Relaxed point defects in GaIr2 (P2/m)

Each is one defect in a periodic cell, named by the atoms that it adds and removes. Nearby atoms may have rearranged, and its site needn't be the most stable one. Unless it was free, the lattice is the bulk crystal's, which may come from another functional.

One Ir vacancy (Ga16Ir31), relaxed in r2SCAN:
47
Lattice="-9.2396 0 0.4786 -3.9741 5.609 -6.3005 -7.9482 0 -12.6009" pbc="T T T"
Ir -11.069 4.219 -16.693
Ir -15.683 4.216 -16.468
Ir -13.419 4.213 -14.56
Ga -11.109 2.814 -14.521
Ga -15.701 2.819 -14.323
Ir -18.063 4.204 -14.326
Ga -15.71 5.6 -14.285
Ir -7.968 5.581 -12.575
Ir -10.275 4.209 -12.494
Ir -10.236 1.402 -12.435
Ir -12.569 5.607 -12.363
Ir -12.568 0.01 -12.334
Ir -12.568 2.794 -12.334
Ir -14.909 1.402 -12.23
Ir -17.177 2.798 -12.175
Ir -14.891 4.198 -12.238
Ga -9.358 0 -10.439
Ga -9.358 2.804 -10.439
Ir -7.095 4.195 -10.392
Ga -14.103 0.029 -10.185
Ga -14.103 2.775 -10.185
Ir -11.709 4.197 -10.167
Ga -14.026 5.597 -10.2
Ir -11.694 1.402 -10.131
Ga -7.105 0.056 -8.316
Ir -9.408 1.402 -8.272
Ga -7.105 2.748 -8.316
Ir -9.445 4.201 -8.259
Ga -7.135 5.6 -8.22
Ir -14.027 1.402 -8.057
Ga -11.736 2.813 -7.984
Ir -14.089 4.21 -8.025
Ga -11.727 5.594 -8.022
Ir -3.994 2.832 -6.274
Ir -6.296 1.402 -6.223
Ir -6.301 4.205 -6.193
Ir -8.594 2.806 -6.063
Ir -10.924 1.402 -5.927
Ir -10.917 4.216 -5.938
Ga -5.47 0 -4.127
Ir -3.136 1.402 -4.095
Ga -5.47 2.804 -4.127
Ir -7.721 1.402 -3.859
Ga -10.052 2.816 -3.899
Ir -5.463 1.402 -1.942
Ir -10.136 1.402 -1.735
Ir -9.228 0.006 0.426
